Relaxed structures from a DFT study of CH3C(N)NH2 adsorbed on Co(0001)

They can include metastable forms and reference structures, such as a clean host or a free molecule. Learned potentials proposed many of the starting structures, and made any amorphous part.

A slab (C2Co64H5N2, net moment 103.4 μB), relaxed in rev-vdW-DF2 with the first 32 atoms held:
73
Lattice="9.913 0 0 -4.9565 8.5849 0 0 0 22.5" pbc="T T F"
Co 0 1.431 6
Co 2.478 1.431 6
Co 4.957 1.431 6
Co 7.435 1.431 6
Co -1.239 3.577 6
Co 1.239 3.577 6
Co 3.717 3.577 6
Co 6.196 3.577 6
Co -2.478 5.723 6
Co 0 5.723 6
Co 2.478 5.723 6
Co 4.957 5.723 6
Co -3.717 7.87 6
Co -1.239 7.87 6
Co 1.239 7.87 6
Co 3.717 7.87 6
Co 1.239 0.715 8.001
Co 3.717 0.715 8.001
Co 6.196 0.715 8.001
Co 8.674 0.715 8.001
Co 0 2.862 8.001
Co 2.478 2.862 8.001
Co 4.957 2.862 8.001
Co 7.435 2.862 8.001
Co -1.239 5.008 8.001
Co 1.239 5.008 8.001
Co 3.717 5.008 8.001
Co 6.196 5.008 8.001
Co -2.478 7.154 8.001
Co 0 7.154 8.001
Co 2.478 7.154 8.001
Co 4.957 7.154 8.001
Co 2.482 1.425 10.039
Co 4.962 1.421 10.028
Co 7.44 1.43 10.027
Co -1.23 3.569 10.031
Co 3.717 3.574 10.031
Co 0.015 5.718 10.023
Co 2.49 5.719 10.034
Co -3.715 7.867 10.033
Co -1.233 7.859 10.029
Co 1.246 7.863 10.033
Co 3.725 7.858 10.029
Co 0.005 1.438 10.051
Co 1.231 3.566 10.061
Co 6.206 3.583 10.067
Co -2.485 5.705 10.056
Co 4.976 5.712 10.051
Co 1.241 0.718 11.982
Co 3.717 0.706 11.979
Co 6.191 0.702 11.963
Co 8.678 0.672 11.96
Co 4.925 2.833 11.953
Co 7.397 2.814 12.013
Co 2.475 2.853 11.984
Co 1.281 5.026 11.973
Co 3.714 4.997 11.973
Co -1.202 5.078 11.986
Co -2.469 7.168 11.962
Co 0.007 7.159 11.972
Co 2.484 7.152 11.978
Co 4.964 7.158 11.976
Co 0.026 2.831 12.105
Co 6.17 5.013 12.1
N -1.27 3.678 13.228
C 7.548 3.423 13.974
N 6.628 4.565 14.103
H -2.816 5.381 14.524
H 5.806 4.326 14.668
H 8.212 1.59 14.862
C 7.528 2.416 15.092
H 6.519 2.002 15.233
H 7.846 2.892 16.038

A slab (C2Co64H5N2, net moment 103.9 μB), relaxed in rev-vdW-DF2 with the first 32 atoms held:
73
Lattice="9.913 0 0 -4.9565 8.5849 0 0 0 22.5" pbc="T T F"
Co 0 1.431 6
Co 2.478 1.431 6
Co 4.957 1.431 6
Co 7.435 1.431 6
Co -1.239 3.577 6
Co 1.239 3.577 6
Co 3.717 3.577 6
Co 6.196 3.577 6
Co -2.478 5.723 6
Co 0 5.723 6
Co 2.478 5.723 6
Co 4.957 5.723 6
Co -3.717 7.87 6
Co -1.239 7.87 6
Co 1.239 7.87 6
Co 3.717 7.87 6
Co 1.239 0.715 8.001
Co 3.717 0.715 8.001
Co 6.196 0.715 8.001
Co 8.674 0.715 8.001
Co 0 2.862 8.001
Co 2.478 2.862 8.001
Co 4.957 2.862 8.001
Co 7.435 2.862 8.001
Co -1.239 5.008 8.001
Co 1.239 5.008 8.001
Co 3.717 5.008 8.001
Co 6.196 5.008 8.001
Co -2.478 7.154 8.001
Co 0 7.154 8.001
Co 2.478 7.154 8.001
Co 4.957 7.154 8.001
Co 0.009 1.426 10.038
Co 2.486 1.426 10.036
Co 4.964 1.424 10.036
Co 7.444 1.425 10.037
Co -1.23 3.573 10.04
Co 1.248 3.573 10.037
Co 3.728 3.579 10.039
Co 6.204 3.577 10.044
Co -2.472 5.717 10.044
Co 0.011 5.72 10.038
Co 2.492 5.72 10.043
Co 4.965 5.721 10.045
Co -3.715 7.861 10.044
Co -1.229 7.868 10.036
Co 1.247 7.866 10.041
Co 3.73 7.859 10.05
Co 1.246 0.714 11.979
Co 3.719 0.717 11.985
Co 6.206 0.717 11.985
Co 8.683 0.714 11.979
Co 4.96 2.824 11.969
Co 0.009 2.858 11.984
Co 2.485 2.86 11.979
Co 7.444 2.859 11.979
Co -1.23 5.002 11.98
Co 1.245 5.001 11.98
Co 3.684 4.974 12.032
Co 6.236 4.991 12.031
Co 0.005 7.147 11.985
Co -2.441 7.168 11.968
Co 2.451 7.168 11.974
Co 4.972 7.195 12.052
N 4.888 5.735 13.285
C 5.044 5.567 14.585
H 3.771 3.976 14.673
H -3.178 6.859 14.786
N 4.351 4.609 15.23
C 5.912 6.476 15.404
H 5.315 7.339 15.742
H 4.544 4.384 16.199
H 6.32 5.964 16.287

A slab (C2Co64H5N2, net moment 103.4 μB), relaxed in rev-vdW-DF2 with the first 32 atoms held:
73
Lattice="9.913 0 0 -4.9565 8.5849 0 0 0 22.5" pbc="T T F"
Co 0 1.431 6
Co 2.478 1.431 6
Co 4.957 1.431 6
Co 7.435 1.431 6
Co -1.239 3.577 6
Co 1.239 3.577 6
Co 3.717 3.577 6
Co 6.196 3.577 6
Co -2.478 5.723 6
Co 0 5.723 6
Co 2.478 5.723 6
Co 4.957 5.723 6
Co -3.717 7.87 6
Co -1.239 7.87 6
Co 1.239 7.87 6
Co 3.717 7.87 6
Co 1.239 0.715 8.001
Co 3.717 0.715 8.001
Co 6.196 0.715 8.001
Co 8.674 0.715 8.001
Co 0 2.862 8.001
Co 2.478 2.862 8.001
Co 4.957 2.862 8.001
Co 7.435 2.862 8.001
Co -1.239 5.008 8.001
Co 1.239 5.008 8.001
Co 3.717 5.008 8.001
Co 6.196 5.008 8.001
Co -2.478 7.154 8.001
Co 0 7.154 8.001
Co 2.478 7.154 8.001
Co 4.957 7.154 8.001
Co 0 1.43 10.028
Co 2.488 1.425 10.027
Co 4.965 1.427 10.034
Co 7.443 1.42 10.031
Co -1.233 3.59 10.047
Co 1.247 3.573 10.037
Co 3.725 3.573 10.026
Co 6.204 3.58 10.028
Co 2.481 5.725 10.03
Co -1.224 7.868 10.007
Co 1.252 7.864 10.034
Co 3.731 7.86 10.044
Co -2.46 5.716 10.072
Co -0.007 5.712 10.05
Co 4.968 5.729 10.055
Co -3.723 7.865 10.051
Co 7.438 2.818 11.949
Co 3.723 0.719 11.969
Co 6.2 0.704 11.981
Co 8.686 0.706 11.978
Co 1.237 0.759 11.967
Co 4.953 2.846 11.964
Co 0.007 2.855 11.969
Co 2.485 2.859 11.975
Co 6.179 4.934 12.03
Co 1.247 5.005 11.974
Co 3.686 4.99 11.963
Co 2.49 7.146 11.982
Co -2.459 7.227 11.988
Co 0.011 7.165 11.955
Co -1.21 4.984 12.104
Co 4.947 7.142 12.11
N -3.599 6.463 13.264
C 6.657 5.388 13.996
N -1.806 5.173 14.11
H -1.336 6 14.505
H -1.585 4.354 14.686
H 4.747 5.002 14.886
C 5.808 4.845 15.114
H 5.979 3.767 15.254
H 6.052 5.363 16.06

A slab (C2Co64H5N2, net moment 103.8 μB), relaxed in rev-vdW-DF2 with the first 32 atoms held:
73
Lattice="9.913 0 0 -4.9565 8.5849 0 0 0 22.5" pbc="T T F"
Co 0 1.431 6
Co 2.478 1.431 6
Co 4.957 1.431 6
Co 7.435 1.431 6
Co -1.239 3.577 6
Co 1.239 3.577 6
Co 3.717 3.577 6
Co 6.196 3.577 6
Co -2.478 5.723 6
Co 0 5.723 6
Co 2.478 5.723 6
Co 4.957 5.723 6
Co -3.717 7.87 6
Co -1.239 7.87 6
Co 1.239 7.87 6
Co 3.717 7.87 6
Co 1.239 0.715 8.001
Co 3.717 0.715 8.001
Co 6.196 0.715 8.001
Co 8.674 0.715 8.001
Co 0 2.862 8.001
Co 2.478 2.862 8.001
Co 4.957 2.862 8.001
Co 7.435 2.862 8.001
Co -1.239 5.008 8.001
Co 1.239 5.008 8.001
Co 3.717 5.008 8.001
Co 6.196 5.008 8.001
Co -2.478 7.154 8.001
Co 0 7.154 8.001
Co 2.478 7.154 8.001
Co 4.957 7.154 8.001
Co 0.011 1.425 10.042
Co 4.965 1.425 10.026
Co 7.443 1.429 10.04
Co -1.233 3.572 10.038
Co 1.243 3.573 10.033
Co 3.729 3.573 10.031
Co 6.204 3.574 10.038
Co -2.469 5.723 10.035
Co 0.006 5.716 10.033
Co 2.486 5.719 10.041
Co 4.966 5.717 10.032
Co 1.25 7.87 10.032
Co 3.724 7.869 10.033
Co 2.487 1.423 10.053
Co -3.703 7.865 10.056
Co -1.234 7.864 10.059
Co 1.225 0.719 12.036
Co 3.74 0.735 12.039
Co 6.198 0.713 11.977
Co 8.675 0.711 11.979
Co 0.006 2.861 11.977
Co 2.486 2.893 11.967
Co 4.957 2.857 11.976
Co 7.438 2.86 11.985
Co -1.235 5.007 11.976
Co 1.244 5.004 11.981
Co 3.725 5.002 11.981
Co 6.198 5.007 11.978
Co 0.036 7.134 11.972
Co 4.932 7.134 11.966
Co 2.483 7.151 11.98
Co -2.483 7.131 12.063
N -2.398 8.569 13.32
C 2.374 0.184 14.61
H 3.639 1.783 14.688
H -4.236 7.427 14.794
N 3.056 1.157 15.249
C -3.47 7.883 15.434
H -2.867 7.071 15.873
H 2.828 1.415 16.201
H -3.953 8.439 16.25

A slab (C2Co64H5N2, net moment 104 μB), relaxed in rev-vdW-DF2 with the first 32 atoms held:
73
Lattice="9.913 0 0 -4.9565 8.5849 0 0 0 22.5" pbc="T T F"
Co 0 1.431 6
Co 2.478 1.431 6
Co 4.957 1.431 6
Co 7.435 1.431 6
Co -1.239 3.577 6
Co 1.239 3.577 6
Co 3.717 3.577 6
Co 6.196 3.577 6
Co -2.478 5.723 6
Co 0 5.723 6
Co 2.478 5.723 6
Co 4.957 5.723 6
Co -3.717 7.87 6
Co -1.239 7.87 6
Co 1.239 7.87 6
Co 3.717 7.87 6
Co 1.239 0.715 8.001
Co 3.717 0.715 8.001
Co 6.196 0.715 8.001
Co 8.674 0.715 8.001
Co 0 2.862 8.001
Co 2.478 2.862 8.001
Co 4.957 2.862 8.001
Co 7.435 2.862 8.001
Co -1.239 5.008 8.001
Co 1.239 5.008 8.001
Co 3.717 5.008 8.001
Co 6.196 5.008 8.001
Co -2.478 7.154 8.001
Co 0 7.154 8.001
Co 2.478 7.154 8.001
Co 4.957 7.154 8.001
Co 0.008 1.427 10.039
Co 2.487 1.428 10.037
Co 4.965 1.428 10.04
Co 7.443 1.429 10.036
Co -1.228 3.58 10.043
Co 1.246 3.581 10.049
Co 3.726 3.574 10.039
Co 6.204 3.574 10.038
Co -2.466 5.721 10.039
Co 0.01 5.718 10.046
Co 2.482 5.717 10.044
Co 4.965 5.721 10.038
Co -3.712 7.868 10.039
Co -1.227 7.863 10.046
Co 1.242 7.863 10.045
Co 3.728 7.869 10.036
Co 1.249 0.716 11.984
Co 3.725 0.714 11.978
Co 6.201 0.714 11.979
Co 8.674 0.717 11.983
Co 0.006 2.825 11.974
Co 2.489 2.86 11.979
Co 4.965 2.859 11.985
Co 7.439 2.861 11.98
Co -1.282 4.99 12.032
Co 3.728 5.003 11.981
Co 6.202 5.004 11.98
Co 4.962 7.148 11.987
Co -2.506 7.168 11.971
Co 0.008 7.183 12.03
Co 2.516 7.167 11.969
Co 1.293 4.992 12.057
N -0.021 5.645 13.288
C -0.096 5.888 14.583
H -2.115 5.605 14.662
H 1.896 6.639 14.774
N -1.278 5.788 15.222
C 1.121 6.19 15.408
H 1.522 5.251 15.822
H -1.382 6.096 16.182
H 0.887 6.868 16.241
